Relaxed structures: Ag2MnSnS4

In Ag2MnSnS4, one Sn atom in 4 was replaced by Al, Sb or Bi. All runs used one cell of 32 atoms, in which the atoms and the lattice relaxed.

Ag2MnSnS4 (I-4), spin-polarized, relaxed in r2SCAN:
{"group": "I-4", "cell": {"a": 5.822, "c": 11.138}, "sites": [["Ag", "2a", 0, 0, 0], ["Ag", "2d", 0, 0.5, 0.75], ["Mn", "2b", 0, 0, 0.5], ["S", "8g", 0.2283, 0.2503, 0.3762], ["Sn", "2c", 0, 0.5, 0.25]]}

Ag2MnSnS4 (I-4), spin-polarized, relaxed in r2SCAN+rVV10:
{"group": "I-4", "cell": {"a": 5.793, "c": 11.067}, "sites": [["Ag", "2a", 0, 0, 0], ["Ag", "2d", 0, 0.5, 0.75], ["Mn", "2b", 0, 0, 0.5], ["S", "8g", 0.2295, 0.2497, 0.3765], ["Sn", "2c", 0, 0.5, 0.25]]}

Al substituting for Sn in Ag2MnSnS4 (I-4), 1 in 4, spin-polarized, relaxed in r2SCAN:
{"group": "I-4", "cell": {"a": 8.134, "c": 22.281}, "sites": [["Ag", "4e", 0, 0, 0.2465], ["Ag", "4f", 0, 0.5, 0.5009], ["Ag", "8g", 0.2383, 0.7497, 0.1295], ["Al", "2c", 0, 0.5, 0.25], ["Mn", "8g", 0.2453, 0.252, 0.1271], ["S", "8g", 0.0091, 0.7595, 0.4361], ["S", "8g", 0.0096, 0.259, 0.6864], ["S", "8g", 0.0103, 0.761, 0.9354], ["S", "8g", 0.0166, 0.2728, 0.1917], ["Sn", "2a", 0, 0, 0], ["Sn", "2b", 0, 0, 0.5], ["Sn", "2d", 0, 0.5, 0.75]]}

Al substituting for Sn in Ag2MnSnS4 (I-4), 1 in 4, spin-polarized, relaxed in PBEsol:
32
Lattice="-5.6354 5.6362 0 5.6354 5.6362 0 -5.6354 0 -11.0819" pbc="T T T"
Mn -2.858 2.836 -11.032
Ag -5.578 5.569 -11.004
Ag -0.057 5.703 -11.004
Mn -2.777 8.436 -11.032
S -7.081 7.134 -9.758
S -4.19 9.775 -9.758
S -4.235 4.03 -9.624
S -1.4 7.243 -9.624
Al -5.635 2.818 -8.312
Ag -8.453 5.636 -8.273
Ag -2.818 5.636 -8.349
Sn -5.635 8.454 -8.312
S -4.424 1.418 -6.999
S -6.846 4.218 -6.999
S -1.32 4.264 -6.865
S -4.315 7.009 -6.865
Ag -2.885 2.761 -5.619
Mn -5.654 5.596 -5.591
Mn 0.018 5.677 -5.591
Ag -2.751 8.511 -5.619
S -1.374 1.307 -4.234
S -4.27 4.314 -4.217
S 1.374 4.329 -4.234
S -1.365 6.958 -4.217
Ag 0 2.818 -2.796
Sn -2.818 5.636 -2.771
Sn 2.818 5.636 -2.77
Ag 0 8.454 -2.745
S -1.496 4.184 -1.324
S -4.14 7.089 -1.324
S 1.51 7.08 -1.306
S -1.51 9.829 -1.306

Al substituting for Sn in Ag2MnSnS4 (I-4), 1 in 4, spin-polarized, relaxed in r2SCAN+rVV10:
{"group": "I-4", "cell": {"a": 8.094, "c": 22.155}, "sites": [["Ag", "4e", 0, 0, 0.2466], ["Ag", "4f", 0, 0.5, 0.5007], ["Ag", "8g", 0.2377, 0.7503, 0.1293], ["Al", "2c", 0, 0.5, 0.25], ["Mn", "8g", 0.2458, 0.252, 0.1271], ["S", "8g", 0.0086, 0.7587, 0.4359], ["S", "8g", 0.0087, 0.2582, 0.6863], ["S", "8g", 0.0102, 0.7599, 0.9353], ["S", "8g", 0.0168, 0.2722, 0.1916], ["Sn", "2a", 0, 0, 0], ["Sn", "2b", 0, 0, 0.5], ["Sn", "2d", 0, 0.5, 0.75]]}

Sb substituting for Sn in Ag2MnSnS4 (I-4), 1 in 4, spin-polarized, relaxed in r2SCAN:
32
Lattice="-5.8291 5.8049 0 5.8456 5.8214 0 -5.8374 -0.0083 -11.1871" pbc="T T T"
Ag -5.837 0.014 -11.183
Ag -5.83 5.783 -11.183
S -4.282 4.258 -9.877
S -1.539 7.36 -9.877
S -7.279 7.376 -9.799
S -4.371 10.047 -9.799
Sb -5.833 2.898 -8.402
Ag -8.748 5.801 -8.382
Ag -2.91 5.809 -8.395
Sn -5.825 8.712 -8.396
S -1.32 4.361 -6.981
S -4.5 7.257 -6.981
S -4.464 1.421 -6.922
S -7.202 4.376 -6.922
Ag -2.901 2.913 -5.593
Mn -5.833 5.835 -5.568
Mn 0.012 5.783 -5.568
Ag -2.919 8.706 -5.593
S -1.462 1.349 -4.176
S -4.361 4.496 -4.213
S 1.47 4.464 -4.176
S -1.46 7.122 -4.213
Ag 0.012 8.72 -2.856
Sn -2.91 5.809 -2.785
Sn 2.927 5.817 -2.795
Ag 0.004 2.907 -2.748
S -1.605 4.35 -1.363
S -4.216 7.269 -1.363
S 1.557 7.261 -1.415
S -1.532 10.179 -1.415
Mn -2.851 8.743 -0.026
Mn 2.875 8.696 -0.026

Sb substituting for Sn in Ag2MnSnS4 (I-4), 1 in 4, spin-polarized, relaxed in PBEsol (doubtful):
32
Lattice="-5.7086 5.6987 0 5.7152 5.7053 0 -5.7119 -0.0033 -11.1034" pbc="T T T"
Ag -5.712 0.014 -11.099
Ag -5.709 5.682 -11.099
S -4.169 4.212 -9.815
S -7.169 7.221 -9.757
S -1.536 7.188 -9.815
S -4.245 9.879 -9.757
Sb -5.71 2.848 -8.341
Ag -8.565 5.697 -8.325
Ag -2.853 5.7 -8.318
Sn -5.707 8.55 -8.329
S -1.324 4.31 -6.894
S -4.382 7.091 -6.894
S -4.356 1.333 -6.846
S -7.064 4.363 -6.846
Ag -2.866 2.85 -5.559
Ag -2.84 8.551 -5.559
Mn -5.727 5.731 -5.531
Mn 0.022 5.67 -5.531
S -1.396 1.353 -4.18
S 1.4 4.349 -4.18
S -4.317 4.393 -4.221
S -1.389 7.007 -4.221
Sn -2.853 5.7 -2.772
Sn 2.859 5.704 -2.775
Ag 0.005 8.553 -2.822
Ag 0.002 2.851 -2.736
S 1.499 7.16 -1.372
S -1.489 9.946 -1.372
S -1.547 4.233 -1.325
S -4.158 7.168 -1.325
Mn 2.82 8.531 -0.019
Mn -2.81 8.575 -0.019

Sb substituting for Sn in Ag2MnSnS4 (I-4), 1 in 4, spin-polarized, relaxed in r2SCAN+rVV10:
32
Lattice="-5.8011 5.7745 0 5.8179 5.7912 0 -5.8095 -0.0084 -11.115" pbc="T T T"
Ag -5.808 0.02 -11.107
Ag -5.802 5.746 -11.107
S -4.254 4.24 -9.813
S -1.539 7.317 -9.813
S -7.247 7.33 -9.74
S -4.347 10.002 -9.74
Sb -5.805 2.883 -8.35
Ag -8.706 5.77 -8.333
Ag -2.896 5.779 -8.331
Sn -5.797 8.666 -8.344
S -4.436 1.409 -6.876
S -1.318 4.343 -6.932
S -7.175 4.357 -6.876
S -4.475 7.215 -6.932
Ag -2.888 2.899 -5.561
Ag -2.905 8.658 -5.561
Mn -5.809 5.804 -5.531
Mn 0.016 5.753 -5.531
S -1.453 1.351 -4.15
S 1.461 4.431 -4.15
S -4.343 4.467 -4.192
S -1.45 7.09 -4.192
Sn -2.896 5.779 -2.767
Sn 2.913 5.787 -2.776
Ag 0.013 8.674 -2.843
Ag 0.004 2.891 -2.728
S 1.537 7.224 -1.404
S -1.512 10.125 -1.404
S -1.593 4.322 -1.349
S -4.2 7.236 -1.349
Mn 2.857 8.65 -0.029
Mn -2.832 8.699 -0.029

Bi substituting for Sn in Ag2MnSnS4 (I-4), 1 in 4, spin-polarized, relaxed in r2SCAN:
32
Lattice="-5.8301 5.8209 0 5.8443 5.8351 0 -5.8372 -0.0071 -11.2262" pbc="T T T"
S -4.239 4.311 -9.984
S -1.584 7.337 -9.984
S -7.283 7.403 -9.835
S -4.37 10.067 -9.835
Ag -2.911 5.824 -8.451
Bi -5.834 2.907 -8.424
Ag -8.749 5.817 -8.414
Sn -5.826 8.735 -8.424
S -1.325 4.372 -7.012
S -4.498 7.277 -7.012
S -4.418 1.364 -6.877
S -7.25 4.45 -6.877
Ag -2.896 2.922 -5.604
Mn 0.021 5.763 -5.568
Mn -5.844 5.885 -5.568
Ag -2.927 8.727 -5.604
S -1.455 1.377 -4.15
S -4.357 4.525 -4.237
S 1.462 4.451 -4.15
S -1.466 7.124 -4.237
Ag 0.011 8.742 -2.924
Sn -2.911 5.824 -2.792
Sn 2.926 5.832 -2.808
Ag 0.004 2.914 -2.695
S 1.542 7.292 -1.45
S -1.521 10.192 -1.45
S -1.618 4.371 -1.348
S -4.205 7.278 -1.348
Ag 0.01 5.833 -0.007
Mn 2.849 8.711 -0.046
Mn -2.828 8.773 -0.046
Ag 0.012 11.651 -0.007

Bi substituting for Sn in Ag2MnSnS4 (I-4), 1 in 4, spin-polarized, relaxed in PBEsol (doubtful):
32
Lattice="-5.67 5.6737 0 5.6816 5.6852 0 -5.6758 -0.0058 -11.2592" pbc="T T T"
S -4.073 4.233 -10.067
S -1.591 7.12 -10.067
S -7.137 7.187 -9.885
S -4.198 9.84 -9.885
Bi -5.673 2.834 -8.451
Ag -2.832 5.677 -8.459
Ag -8.508 5.671 -8.428
Sn -5.667 8.513 -8.447
S -1.319 4.306 -7.005
S -4.346 7.047 -7.005
S -4.279 1.256 -6.829
S -7.067 4.412 -6.829
Ag -2.804 2.834 -5.626
Mn 0.035 5.6 -5.591
Mn -5.699 5.754 -5.591
Ag -2.86 8.519 -5.626
S -4.276 4.397 -4.317
S -1.389 6.957 -4.317
S -1.358 1.378 -4.178
S 1.364 4.301 -4.178
Ag 0.009 8.519 -2.964
Sn -2.832 5.677 -2.815
Sn 2.844 5.682 -2.815
Ag 0.003 2.84 -2.666
S 1.466 7.162 -1.445
S -1.449 9.876 -1.445
S -1.557 4.234 -1.305
S -4.107 7.12 -1.305
Ag 0.013 5.705 -0.003
Mn -2.747 8.546 -0.043
Mn 2.764 8.492 -0.043
Ag 0.005 11.333 -0.003

Bi substituting for Sn in Ag2MnSnS4 (I-4), 1 in 4, spin-polarized, relaxed in r2SCAN+rVV10:
32
Lattice="-5.7987 5.7896 0 5.8156 5.8065 0 -5.8072 -0.0084 -11.154" pbc="T T T"
S -4.207 4.295 -9.921
S -1.584 7.293 -9.921
S -7.247 7.356 -9.775
S -4.342 10.021 -9.775
Bi -5.803 2.891 -8.373
Ag -8.702 5.785 -8.37
Ag -2.895 5.794 -8.384
Sn -5.795 8.689 -8.37
S -1.321 4.354 -6.962
S -4.469 7.233 -6.962
S -4.388 1.35 -6.831
S -7.218 4.431 -6.831
Ag -2.879 2.908 -5.573
Ag -2.911 8.68 -5.573
Mn 0.028 5.731 -5.53
Mn -5.818 5.857 -5.53
S -4.336 4.497 -4.218
S -1.455 7.09 -4.218
S -1.444 1.383 -4.122
S 1.453 4.415 -4.122
Ag 0.013 8.697 -2.919
Sn -2.895 5.794 -2.774
Sn 2.912 5.802 -2.79
Ag 0.004 2.899 -2.666
S 1.522 7.257 -1.442
S -1.496 10.137 -1.442
S -1.606 4.345 -1.33
S -4.185 7.242 -1.33
Ag 0.011 5.8 -0.003
Ag 5.813 5.805 -0.003
Mn -2.805 8.73 -0.049
Mn 2.831 8.665 -0.049
